Relaxed surfaces of TiAlO3F (P42/m)

Miller indices refer to the conventional cell with roughly a = 9.0 Å, c = 2.9 Å. A slab's termination, or an adsorbate's site, needn't be the most stable one. Unless it was free, the lattice is the bulk crystal's, which may come from another functional.

A (110) slab (8 Al, 8 F, 24 O and 8 Ti atoms), relaxed in r2SCAN with the first 20 atoms held:
48
Lattice="2.924 0 0 0 12.7174 0 0 0 26.7937" pbc="T T F"
Al 0 7.997 11.651
Ti 0 1.62 11.781
Al 1.462 4.613 11.759
O 0 9.795 11.833
Ti 1.462 11.101 11.776
O 0 12.335 11.813
O 0 3.578 11.888
F 0 6.047 11.911
O 1.462 1.583 13.015
F 1.462 7.844 13.085
F 1.462 4.873 13.709
O 1.462 11.134 13.779
F 0 6.671 14.882
O 0 9.139 14.906
O 0 0.382 14.98
Ti 1.462 1.616 15.017
O 0 2.923 14.96
Al 1.462 8.105 15.035
Ti 0 11.097 15.013
Al 0 4.721 15.143
O 1.462 4.791 7.421
F 1.462 11.243 7.482
O 0 2.705 8.383
O 0 6.843 8.388
F 0 0.353 8.489
Ti 0 4.727 8.506
O 0 9.257 8.483
Ti 1.462 7.985 8.742
Al 0 11.097 8.681
Al 1.462 1.767 8.756
O 1.462 11.154 9.848
O 1.462 4.821 9.955
O 1.462 1.581 10.489
O 1.462 7.852 10.595
O 1.462 4.866 16.198
O 1.462 11.136 16.305
O 1.462 7.897 16.839
O 1.462 1.563 16.946
Al 1.462 10.95 18.037
Al 0 1.62 18.112
Ti 1.462 4.732 18.052
O 0 3.46 18.311
Ti 0 7.99 18.288
F 0 12.364 18.305
O 0 5.875 18.406
O 0 10.012 18.411
F 1.462 1.474 19.311
O 1.462 7.926 19.372

A (211) slab (20 Al, 20 F, 60 O and 20 Ti atoms), relaxed in r2SCAN with the first 40 atoms held:
120
Lattice="9.456 0 0 -1.8083 10.5733 0 0 0 26.4128" pbc="T T F"
F 0.774 2.241 11.137
Al 8.744 0.971 11.355
Ti 8.016 6.225 11.442
O 6.647 4.807 11.796
O 5.849 10.167 11.791
O 7.683 2.298 11.936
O 6.709 7.53 11.943
Al 1.184 4.074 11.968
O 4.9 0.292 12.112
O 4.066 5.633 12.105
Al 0.135 9.09 12.08
O 4.925 2.996 12.257
O 4.127 8.357 12.252
Ti 2.759 6.938 12.606
Al 3.839 1.619 12.693
F 2.353 0.349 12.911
O 1.514 5.484 13.03
O 1.466 8.346 13.049
F 2.32 2.939 13.104
Ti 5.39 4.636 13.228
Ti 4.48 9.99 13.184
F -0.097 1.114 13.309
O -1.052 6.28 13.364
O -1.1 9.142 13.383
F -0.13 3.704 13.502
Al 7.84 2.433 13.719
Ti 7.112 7.688 13.807
O 6.753 1.056 14.156
O 5.743 6.269 14.161
O 6.779 3.76 14.301
Al 0.28 5.536 14.333
O 5.805 8.993 14.307
Al -0.769 10.552 14.445
O 3.996 1.755 14.477
O 3.162 7.096 14.47
O 4.021 4.459 14.622
O 3.223 9.819 14.617
Ti 1.855 8.401 14.971
Al 2.935 3.082 15.058
F 1.449 1.812 15.276
O 5.739 5.563 7.302
O 6.121 2.846 7.366
O 4.817 8.163 7.402
O 6.581 0.205 7.49
Ti 4.801 3.951 7.853
F 2.376 8.233 7.978
O 3.388 2.887 8.096
Al 3.79 9.436 8.069
Ti 5.85 7.049 8.244
Ti 6.948 1.602 8.46
O 3.22 5.579 8.495
O 0.355 6.468 8.517
F 4.188 0.008 8.552
O 0.742 3.569 8.606
F -0.118 9.19 8.565
F 1.51 1.033 8.82
Al 2.028 6.783 8.867
O 7.105 8.651 9.049
Al -1.468 10.269 9.132
Ti -0.502 4.624 9.163
Al -0.798 7.642 9.23
Al 2.142 2.689 9.313
O 7.601 3.391 9.445
O 8.512 0.833 9.515
O 7.598 6.183 9.538
O 5.102 4.177 9.702
O 4.033 9.437 9.849
O 5.801 1.544 9.913
O 5.034 6.948 9.905
Al 4.585 0.16 10.328
Ti 3.714 5.301 10.282
O 2.432 3.961 10.644
O 2.384 6.805 10.626
F 3.283 1.539 10.685
F 1.34 9.628 10.766
Ti 6.342 3.166 10.874
Ti 5.31 8.519 10.87
O -0.117 4.842 10.98
O -0.361 7.749 10.967
F -1.092 10.278 10.967
F 1.506 4.348 15.445
O 0.776 6.877 15.446
O 0.531 9.784 15.433
Ti 5.337 0.886 15.539
Ti 4.56 6.106 15.543
F 8.53 4.998 15.646
F 8.396 2.513 15.728
O 9.247 0.092 15.769
O 7.486 7.821 15.786
Al 7.094 3.893 16.085
Ti 6.157 9.324 16.131
O 5.877 2.509 16.5
O 4.836 7.678 16.507
O 5.837 5.189 16.563
O 4.768 10.449 16.71
O 3.167 3.22 16.898
O 2.272 8.443 16.875
O 4.078 0.662 16.968
Al 0.081 1.364 17.1
Al 1.212 6.984 17.182
Al 1.883 4.357 17.28
Ti 0.917 10.002 17.25
O 2.765 5.975 17.364
Al 7.843 7.843 17.546
F 0.712 3.019 17.593
O 1.481 0.484 17.806
F 0.532 5.436 17.848
F 7.49 4.045 17.86
O 0.059 8.158 17.895
O 6.65 9.047 17.918
Ti 4.73 2.451 17.953
Ti 4.021 7.577 18.169
O 8.291 1.165 18.317
Al 6.08 5.19 18.343
F 7.494 6.393 18.435
Ti 6.878 0.101 18.56
O 5.098 3.848 18.923
O 5.558 1.206 19.047
O 5.053 6.463 19.01
O 4.131 9.063 19.11

A (131) slab (24 Al, 24 F, 72 O and 24 Ti atoms), relaxed in r2SCAN:
144
Lattice="9.456 0 0 2.7125 12.2661 0 0 0 27.2651" pbc="T T F"
F 5.984 9.744 6.796
O 9.582 2.664 7.272
O 6.172 6.06 7.764
O 11.994 12.204 7.895
Ti 1.08 1.214 8.115
F 8.402 8.563 8.064
O 2.158 9.425 8.191
Al 5.624 10.473 8.223
O 2.6 2.479 8.256
Ti 9.104 4.009 8.331
Al 7.487 7.047 8.327
O 8.82 5.902 8.393
O 5.493 3.357 8.51
O 5.407 12.186 8.464
O 2.019 6.754 8.755
Al 11.322 10.961 8.928
Ti 5.203 5.07 8.956
F 5.349 0.733 9.067
Ti 3.078 8.215 9.108
O 4.556 9.623 9.259
F 7.133 10.569 9.279
Al 6.426 2.148 9.357
O 1.013 4.322 9.419
O 7.84 3.34 9.477
O 4.546 6.93 9.617
F 9.646 10.55 9.585
Al 3.751 0.186 9.917
F 7.675 0.927 9.912
O 0.822 1.65 9.873
Ti 2.459 3.024 9.894
Ti 10.202 6.234 9.913
O 7.081 7.849 9.858
Al 8.373 9.128 10.016
O 3.605 4.5 10.191
O 6.262 5.239 10.476
O 9.692 7.989 10.501
O 2.656 11.391 10.473
O 3.706 1.774 10.702
O 2.798 8.767 10.84
Ti 5.709 7.127 11.004
Al 9.203 0.799 11.09
F 6.178 2.569 11.104
Al 7.592 4.164 11.081
Ti 4.129 10.233 11.088
O 5.441 11.596 11.172
O 8.813 5.408 11.279
O 1.908 6.301 11.433
F 5.42 0.163 11.586
O 5.402 8.863 11.727
O 8.028 9.8 11.692
F 8.688 2.777 11.859
O 1.883 3.568 11.892
Ti 3.181 4.882 12.027
Ti 10.938 8.047 12.098
Al 4.7 1.949 12.2
F 7.797 0.292 12.335
O 4.478 6.376 12.345
Al 9.133 11.036 12.345
O 0.873 1.07 12.485
O 7.101 7.177 12.537
O 4.563 3.675 12.728
O 10.49 9.892 12.681
F 7.14 4.499 12.903
Al 8.436 6.023 12.899
O 3.711 10.648 12.883
Al 0.776 2.772 13.049
Ti 6.761 8.943 13.057
Ti 4.956 12.106 13.161
O 9.649 7.265 13.294
O 3.589 1.191 13.357
F 6.199 2.022 13.546
O 2.715 8.175 13.527
F 9.586 4.623 13.719
O 6.326 10.737 13.738
O 2.74 5.454 13.908
O 8.849 11.646 13.971
Ti 4.086 6.805 14.104
Al 5.553 3.873 14.216
Ti 2.281 9.968 14.208
Al 7.349 0.623 14.366
F 8.645 2.146 14.362
O 5.331 8.264 14.382
O 1.766 2.97 14.537
O 8.008 9.019 14.584
O 11.397 11.735 14.728
O 5.457 5.576 14.78
O 1.851 0.269 14.92
F 7.988 6.353 14.93
Al 9.364 7.876 14.92
Al 1.629 4.696 15.065
Ti 3.148 1.764 15.238
Ti 7.56 10.864 15.167
O 4.446 3.077 15.373
F 7.097 3.868 15.406
O 3.639 10.049 15.538
O 10.47 9.111 15.573
F 10.366 6.483 15.679
O 4.421 0.344 15.832
O 6.972 1.237 15.986
O 3.601 7.315 16.093
Al 8.194 2.481 16.184
F 9.607 4.077 16.161
Al 6.582 5.846 16.175
Ti 4.912 8.678 16.177
Ti 3.333 11.784 16.262
O 6.243 10.144 16.425
O 2.623 4.871 16.563
O 9.523 1.406 16.789
O 6.385 7.521 16.792
O 8.806 10.922 16.765
O 2.724 2.145 17.074
Al 10.125 9.783 17.249
Al 2.578 6.459 17.348
Ti 5.583 0.411 17.352
Ti 3.87 3.621 17.371
O 5.508 4.995 17.392
F 8.11 5.718 17.354
O 11.416 11.062 17.407
O 4.495 11.982 17.648
F 8.852 8.361 17.68
O 5.316 2.323 17.846
O 7.945 3.305 17.788
Al 9.36 4.497 17.908
F 1.909 8.342 17.986
O 4.485 9.288 18.006
F 10.436 5.912 18.198
Ti 5.964 10.696 18.157
Ti 1.126 1.575 18.309
Al 7.176 7.95 18.337
O 7.023 12.157 18.511
O 0.836 3.288 18.755
O 3.634 6.726 18.801
O 6.965 0.743 18.872
Ti 6.681 2.636 18.934
Al 11.01 11.865 18.938
O 3.729 4.167 19.009
Al 3.417 8.438 19.042
O 6.883 9.486 19.074
Ti 5.249 5.431 19.15
F 10.096 10.348 19.201
O 6.504 6.708 19.37
O 0.157 0.585 19.501
O 6.203 3.981 19.993
F 3.057 9.168 20.469

A (100) slab (16 Al, 16 F, 48 O and 16 Ti atoms), relaxed in r2SCAN:
96
Lattice="2.924 0 0 0 17.9852 0 0 0 34.345" pbc="T T F"
F 0.066 2.964 6.831
F 2.874 11.962 6.833
Al 0.373 2.331 8.304
Al 2.565 11.325 8.304
O 1.821 1.527 8.815
O 1.116 10.52 8.814
F 0.74 3.86 9.262
F 2.196 12.854 9.263
O 2.716 8.171 9.382
O 0.222 17.163 9.385
Ti 1.213 8.948 10.142
Ti 1.725 17.941 10.144
Al 1.268 4.602 10.806
Al 1.67 13.595 10.808
O 2.736 5.493 11.044
O 0.201 14.486 11.046
O 0.134 0.975 11.173
O 2.804 9.967 11.173
O 1.332 7.678 11.74
O 1.606 16.67 11.742
O 1.484 3.19 11.779
O 1.454 12.182 11.779
Ti 0.024 2.149 12.605
Ti 2.751 6.846 12.634
Ti 2.914 11.141 12.605
Ti 0.187 15.839 12.635
O 1.493 1.312 13.513
O 1.381 5.809 13.483
O 1.445 10.303 13.512
O 1.557 14.801 13.484
O 2.916 3.562 14.11
O 2.885 8.113 14.056
O 0.021 12.554 14.109
O 0.055 17.106 14.057
Al 1.451 4.403 14.648
Al 1.485 13.395 14.649
Ti 1.502 0.006 14.992
Ti 1.438 8.998 14.992
O 0.031 0.957 15.837
F 2.903 5.348 15.815
O 2.91 9.949 15.837
F 0.042 14.341 15.814
O 1.455 7.526 16.25
O 1.488 16.519 16.25
F 1.455 3.219 16.346
F 1.484 12.211 16.344
Al 2.919 6.823 17.056
Al 0.025 15.815 17.055
Al 2.918 2.153 17.226
Al 0.024 11.145 17.225
F 1.459 5.757 17.936
F 1.487 14.749 17.935
O 1.454 1.449 18.031
O 1.487 10.442 18.031
O 0.033 8.019 18.444
O 2.912 17.011 18.444
F 2.9 3.628 18.467
F 0.039 12.62 18.466
Ti 1.504 8.97 19.289
Ti 1.44 17.962 19.289
Al 1.457 4.574 19.632
Al 1.491 13.565 19.633
O 2.888 0.862 20.224
O 2.922 5.414 20.172
O 0.057 9.855 20.224
O 0.026 14.406 20.171
O 1.386 3.167 20.796
O 1.497 7.665 20.769
O 1.561 12.159 20.797
O 1.449 16.657 20.768
Ti 2.755 2.13 21.646
Ti 0.191 11.122 21.647
Ti 0.028 6.828 21.676
Ti 2.918 15.819 21.676
O 1.337 1.298 22.539
O 1.488 5.786 22.502
O 1.61 10.29 22.541
O 1.459 14.778 22.502
O 0.139 8.001 23.108
O 2.808 16.993 23.107
O 2.741 3.482 23.235
O 0.206 12.475 23.237
Al 1.273 4.373 23.473
Al 1.675 13.366 23.475
Ti 1.217 0.028 24.137
Ti 1.729 9.02 24.139
O 2.72 0.805 24.896
O 0.227 9.797 24.898
F 0.746 5.114 25.018
F 2.203 14.108 25.019
O 1.826 7.448 25.467
O 1.122 16.442 25.466
Al 0.378 6.643 25.976
Al 2.57 15.638 25.977
F 0.069 6.007 27.448
F 2.876 15.004 27.449

A (231) slab (24 Al, 24 F, 72 O and 24 Ti atoms), relaxed in r2SCAN with the first 52 atoms held:
144
Lattice="10.7269 0 0 4.7822 11.6166 0 0 0 26.0598" pbc="T T F"
O 6.744 5.609 10.957
Al 4.613 10.355 11.12
Al 9.734 10.572 11.145
O 2.82 3.701 11.308
O 8.239 3.592 11.351
Al 9.413 2.225 11.483
F 7.856 0.893 11.627
O 2.382 0.98 11.649
Ti 3.988 2.107 11.631
O 10.899 3.212 11.679
O 5.494 3.286 11.654
O 5.212 0.59 11.843
F 10.414 0.603 11.968
Ti 2.864 5.443 12.1
Ti 8.295 5.42 12.062
F 11.471 10.26 12.194
O 5.947 10.272 12.319
O 5.664 7.576 12.509
O 10.986 7.65 12.483
Ti 7.171 8.756 12.531
O 8.776 9.883 12.514
F 14.03 9.969 12.535
Al 12.473 8.638 12.679
O 13.647 7.27 12.811
O 8.338 7.161 12.854
Al 1.425 0.29 13.017
Al 6.546 0.508 13.043
O 9.833 5.144 13.248
O 4.414 5.253 13.205
Al 11.007 3.776 13.381
F 9.45 2.445 13.524
O 3.976 2.531 13.546
Ti 5.582 3.658 13.529
O 7.089 4.838 13.551
O 12.493 4.764 13.577
O 6.806 2.142 13.741
F 1.281 2.154 13.866
Ti 4.458 6.994 13.998
Ti 9.889 6.971 13.96
F 8.283 0.195 14.092
O 2.759 0.208 14.216
O 7.258 9.128 14.406
O 12.58 9.202 14.381
Ti 8.765 10.307 14.429
O 10.37 11.434 14.411
F 4.897 11.521 14.433
Al 14.067 10.189 14.577
O 4.514 8.822 14.709
O 9.932 8.713 14.752
Al 3.019 1.842 14.915
Al 8.14 2.059 14.94
O 6.008 6.805 15.103
O 10.705 0.89 7.299
O 5.116 0.329 7.643
F 9.954 9.587 7.632
O 4.282 9.65 7.748
O 7.187 9.469 7.763
Ti 5.528 10.859 7.826
O 7.816 0.237 7.926
O 2.469 0.312 7.901
Al 8.537 10.687 8.022
Al 11.311 10.744 7.962
F 8.49 7.008 8.208
O 3.161 7.061 8.184
F 12.372 9.278 8.235
Ti 5.248 2.057 8.53
Ti 10.482 2.261 8.45
O 5.318 3.904 8.538
O 10.562 4.155 8.714
Ti 3.989 5.603 8.715
Al 7.135 7.998 8.728
O 2.598 4.451 8.753
O 8.012 4.536 8.77
O 5.769 6.888 8.781
Al 13.978 8.684 8.825
F 10.838 6.817 8.896
Al 9.45 5.586 8.978
O 1.254 2.158 9.394
Al 7.932 0.614 9.613
O 6.684 1.994 9.572
O 3.904 1.85 9.713
O 5.575 11.085 9.708
Ti 2.358 0.577 9.779
O 9.334 1.718 9.769
O 8.521 10.848 9.83
F 11.176 10.975 9.82
Ti 6.876 4.007 9.986
Ti 12.121 4.052 10.101
F 13.753 10.83 10.187
O 4.319 8.733 10.319
F 10.021 8.852 10.423
O 4.074 5.923 10.526
O 7.082 8.321 10.496
O 9.429 6.098 10.675
Ti 5.481 7.206 10.682
Al 10.907 7.23 10.723
F 12.464 8.338 10.684
O 12.067 5.731 10.904
O 11.412 6.683 15.155
Al 12.572 5.184 15.336
F 11.016 4.076 15.376
Ti 7.272 5.208 15.378
O 3.323 6.316 15.384
O 8.679 6.491 15.534
F 2.731 3.562 15.637
O 5.671 4.093 15.564
O 8.434 3.681 15.741
F 9.726 1.584 15.873
Ti 11.358 8.362 15.958
Ti 5.877 8.407 16.073
F 1.577 1.439 16.24
O 4.232 1.566 16.23
Ti 5.612 0.22 16.281
O 8.848 10.564 16.347
O 14.145 10.696 16.29
Al 10.765 0.183 16.446
O 7.178 1.329 16.352
O 6.069 10.42 16.487
O 11.499 10.256 16.666
Al 3.303 6.828 17.082
Al 9.501 3.73 17.235
F 12.642 5.597 17.164
Al 5.617 4.416 17.332
O 6.984 5.526 17.279
Ti 8.764 6.811 17.345
O 4.741 7.878 17.29
O 10.155 7.963 17.306
O 12.918 8.259 17.346
O 7.434 8.51 17.522
Ti 7.505 10.357 17.53
Ti 12.998 10.153 17.61
F 11.107 3.136 17.825
F 4.262 5.406 17.852
O 9.591 5.353 17.876
Al 4.215 1.727 18.038
O 10.882 0.56 18.134
Al 1.441 1.669 18.097
O 5.502 0.485 18.159
Ti 7.225 1.555 18.234
O 8.471 2.764 18.312
O 5.565 2.945 18.296
O 2.855 0.469 18.416
F 2.799 2.827 18.428
O 12.775 11.524 18.761

A (311) slab (24 Al, 24 F, 72 O and 24 Ti atoms), relaxed in r2SCAN with the first 52 atoms held:
144
Lattice="9.456 0 0 -2.7125 12.2661 0 0 0 26.8652" pbc="T T F"
O 4.127 10.296 11.276
F 3.257 0.674 11.427
F 0.774 4.08 11.361
O 6.647 6.724 11.512
F 0.807 1.501 11.67
O 4.066 7.595 11.657
Al 8.744 2.875 11.819
Al 1.184 6.038 11.823
Ti 2.759 8.972 11.897
Ti 4.48 12.078 11.875
O 7.683 4.289 12.133
O 1.466 10.439 12.06
O -1.1 11.285 12.234
O 4.925 5.037 12.314
O 7.658 1.608 12.512
O 1.514 7.627 12.593
O 4.9 2.356 12.693
O -1.052 8.472 12.767
Ti 7.112 9.939 12.93
Al 1.943 0.607 13.004
Al 3.839 3.77 13.008
Ti 5.39 6.833 12.951
F 2.32 5.144 13.156
O 5.805 11.316 13.17
O 3.223 12.187 13.314
F -0.13 5.971 13.399
F 2.353 2.565 13.466
O 5.743 8.615 13.551
F -0.097 3.392 13.709
O 3.162 9.486 13.695
Ti 6.289 1.703 13.914
Al 7.84 4.766 13.858
Al 0.28 7.93 13.861
Ti 1.855 10.863 13.935
O 3.275 0.064 14.098
O 6.779 6.181 14.172
O 0.708 0.91 14.272
O 4.021 6.928 14.353
O 6.753 3.5 14.551
O 0.61 9.518 14.631
O 3.996 4.247 14.732
O -1.956 10.364 14.805
Al 1.039 2.498 15.043
Al 2.935 5.661 15.046
Ti 4.486 8.724 14.99
Ti 6.208 11.83 14.969
O 7.613 0.941 15.208
F 1.416 7.035 15.195
O 5.031 1.812 15.353
F -1.034 7.862 15.438
F 1.449 4.456 15.504
O 4.839 10.507 15.59
F 2.983 1.682 6.558
O 5.428 6.684 6.987
O 6.017 3.82 7.47
F 2.091 9.443 7.536
F -0.348 10.281 7.606
Ti 4.874 5.097 7.789
O 0.262 0.405 7.872
Ti 6.146 8.04 8.034
Al 3.18 2.288 8.066
O 3.294 4.075 8.239
O 0.448 7.42 8.161
O 6.509 9.916 8.189
Al -1.691 11.18 8.163
O 6.981 1.286 8.41
O 3.872 11.025 8.61
O 0.639 4.68 8.688
Al 1.012 8.994 8.724
Al 5.586 0.154 9.05
Ti 6.932 3.068 8.971
Ti -0.372 6.083 8.974
Al 8.654 0.964 9.083
O 4.321 1.455 9.063
O 7.451 7.46 9.065
O 4.768 8.37 9.137
F 1.823 2.393 9.206
O 7.467 4.866 9.427
O 4.939 5.761 9.489
F 1.469 11.184 9.535
Al 2.002 4.153 9.646
Ti 5.065 10.298 9.607
F -0.956 11.695 9.685
O 8.504 2.497 10.002
Ti 3.606 7.08 10.029
O 2.322 8.423 10.031
O -0.151 9.344 10.137
O 5.758 3.221 10.324
O 5.716 11.964 10.312
O 2.399 5.703 10.498
O 5.849 0.541 10.777
O -0.157 6.567 10.76
Al 4.629 1.873 10.935
Ti -1.422 8.171 10.895
Al 0.167 10.999 10.917
Ti 6.377 5.01 10.951
F 3.255 3.283 11.078
O 6.731 9.415 11.099
F -1.033 5.253 15.788
O 2.235 11.387 15.766
Ti 5.302 3.526 15.914
Al 7.05 6.663 15.931
Al -0.657 9.804 15.948
Ti 3.644 0.365 15.97
O 2.38 1.97 16.105
O 5.83 7.995 16.088
O -0.176 2.834 16.367
O 5.921 5.315 16.541
O 3.25 8.839 16.553
O -0.339 11.459 16.728
O 9.357 0.114 16.835
Ti 8.073 1.457 16.836
O 3.175 6.04 16.863
Al 0.22 4.383 17.219
F 0.466 9.107 17.18
F -1.959 9.618 17.33
Ti 3.902 10.504 17.259
O 6.74 2.776 17.376
O 4.212 3.671 17.438
O 6.911 0.166 17.728
F 0.4 6.143 17.659
O 4.228 1.076 17.8
O 7.358 7.081 17.803
Al 3.024 7.573 17.782
Al 6.092 8.382 17.815
Ti 2.594 2.453 17.892
Ti 4.747 5.468 17.894
Al -1.502 11.809 18.141
O 1.583 3.856 18.177
O 5.095 9.777 18.255
O 4.698 7.25 18.455
O 8.385 4.461 18.626
O 1.774 1.117 18.705
Al 1.201 9.622 18.703
O 2.458 10.886 18.676
Ti 5.532 0.497 18.831
Al -0.957 6.248 18.799
O 1.96 8.131 18.994
Ti 6.805 3.44 19.077
F -0.141 10.521 19.26
F 6.875 11.359 19.329
O 5.661 4.716 19.396
O 6.251 1.853 19.878
F -0.76 6.854 20.307

A (100) slab (8 Al, 8 F, 24 O and 8 Ti atoms), relaxed in r2SCAN with the first 30 atoms held:
48
Lattice="2.924 0 0 0 8.9926 0 0 0 34.5208" pbc="T T F"
O 0 3.597 12.038
O 0 8.143 11.965
Al 1.462 4.42 12.679
Ti 1.462 8.989 12.864
O 0 0.961 13.747
F 0 5.326 13.801
F 1.462 3.225 14.242
O 1.462 7.53 14.173
Al 0 6.889 14.995
Al 0 2.104 15.148
F 1.462 5.767 15.902
O 1.462 1.463 15.971
F 0 3.666 16.343
O 0 8.031 16.396
Ti 1.462 0.003 17.279
Al 1.462 4.573 17.464
O 0 5.395 18.105
O 0 0.85 18.178
O 1.462 3.172 18.607
O 1.462 7.603 18.718
Ti 0 2.289 19.571
Ti 0 6.704 19.565
O 1.462 1.39 20.418
O 1.462 5.82 20.529
O 0 3.597 21.031
O 0 8.143 20.958
Al 1.462 4.42 21.671
Ti 1.462 8.989 21.857
O 0 0.961 22.74
F 0 5.326 22.793
F 0 3.819 7.315
Al 1.462 4.417 8.425
O 0 5.311 9.057
O 1.462 2.976 9.529
O 1.462 7.555 9.731
Ti 0 6.719 10.452
Ti 0 2.361 10.669
O 1.462 1.342 11.309
O 1.462 5.742 11.52
O 1.462 7.639 23.188
F 1.462 3.249 23.307
Al 0 2.069 24.067
Al 0 6.914 24.105
F 1.462 5.942 24.843
O 1.462 1.701 25.076
O 0 8.135 25.462
Ti 1.462 0.213 26.334
O 0 0.646 27.361

A (201) slab (20 Al, 20 F, 60 O and 20 Ti atoms), relaxed in r2SCAN:
120
Lattice="8.9926 0 0 0 10.7269 0 0 0 26.1002" pbc="T T F"
O 8.193 6.957 7.152
O 8.037 4.259 7.324
O 3.691 4.468 7.346
O 7.694 1.617 7.375
O 7.94 9.691 7.448
O 3.293 1.606 7.458
F 3.271 7.256 7.515
F 3.764 9.723 7.665
Al 7.336 8.165 8.045
Ti 2.696 3.168 8.11
Ti 8.902 5.626 8.096
F 5.688 7.339 8.069
Ti 8.784 0.347 8.183
Ti 6.932 3.039 8.174
Al 4.453 5.795 8.231
Al 4.389 0.551 8.346
Al 2.416 8.555 8.39
O 1.505 4.709 8.786
O 5.846 4.783 8.839
O 1.541 10.078 8.837
O 5.408 1.934 8.923
O 0.923 2.014 8.853
O 1.077 7.507 8.939
F 5.683 10.168 9.146
O 7.649 3.235 9.831
O 8.148 5.923 9.754
O 3.676 6.119 9.801
O 7.528 8.493 9.798
O 8.074 0.463 9.872
O 3.278 3.228 9.883
F 3.609 0.538 10.025
F 3.37 8.664 9.953
Ti 0.174 2.12 10.487
Al 4.668 2.259 10.536
Ti 2.27 4.84 10.527
Ti 6.665 4.828 10.526
Ti 0.097 7.517 10.499
Al 6.886 9.985 10.579
Al 2.024 10.281 10.574
Al 4.373 7.297 10.909
O 0.911 3.65 11.308
O 1.379 6.298 11.345
O 5.869 6.422 11.255
O 0.961 9.054 11.317
O 1.463 1.009 11.392
F 5.767 0.976 11.423
O 5.451 3.602 11.373
F 5.336 9.022 11.394
O 7.665 4.891 12.242
F 3.691 2.163 12.336
O 8.084 2.151 12.309
O 3.177 4.822 12.274
O 8.149 7.556 12.271
O 7.521 10.176 12.268
F 3.196 10.276 12.332
O 3.554 7.602 12.397
Al 4.55 3.816 12.907
Al 6.913 0.975 13.009
Ti 8.976 3.628 13.035
Ti 6.834 6.42 12.998
Al 2.08 1.051 13.091
Ti 2.158 6.332 13.102
Ti 0.016 9.125 13.066
Al 4.442 8.937 13.193
O 5.439 5.15 13.703
F 5.796 2.476 13.768
O 1.472 2.576 13.832
O 0.843 5.197 13.829
O 5.815 7.931 13.827
O 0.909 10.602 13.791
F 5.301 10.589 13.764
O 1.327 7.862 13.858
F 3.225 1.05 14.678
O 7.529 1.017 14.709
F 3.656 3.73 14.706
O 3.541 9.151 14.727
O 8.031 3.698 14.783
O 3.124 6.33 14.845
O 7.613 6.455 14.756
O 8.081 9.102 14.792
Al 4.62 5.456 15.191
Al 6.969 2.472 15.526
Al 2.107 2.768 15.521
Ti 8.895 5.236 15.601
Ti 2.327 7.925 15.574
Ti 6.723 7.912 15.574
Al 4.325 10.493 15.564
Ti 8.818 10.633 15.613
F 5.384 1.488 16.075
F 5.623 4.088 16.147
O 0.919 1.563 16.228
O 5.714 9.525 16.217
O 1.464 4.259 16.302
O 5.317 6.633 16.299
O 0.845 6.829 16.346
O 1.343 9.517 16.27
F 3.31 2.585 16.954
O 8.07 0.012 17.248
O 3.585 0.092 17.177
O 7.916 5.246 17.161
O 7.452 2.675 17.264
O 3.147 7.97 17.262
O 7.488 8.044 17.315
Al 6.576 4.198 17.71
Al 4.603 1.475 17.755
Ti 0.208 1.679 17.918
Al 4.54 6.958 17.869
Ti 2.061 9.714 17.927
F 3.305 5.414 18.031
Ti 0.09 7.127 18.004
Ti 6.297 9.585 17.99
Al 1.657 4.588 18.055
F 5.229 3.029 18.435
O 5.7 0.419 18.642
F 5.722 5.497 18.586
O 1.298 0.408 18.725
O 1.052 3.061 18.652
O 5.301 8.285 18.755
O 0.955 8.493 18.776
O 0.799 5.796 18.948
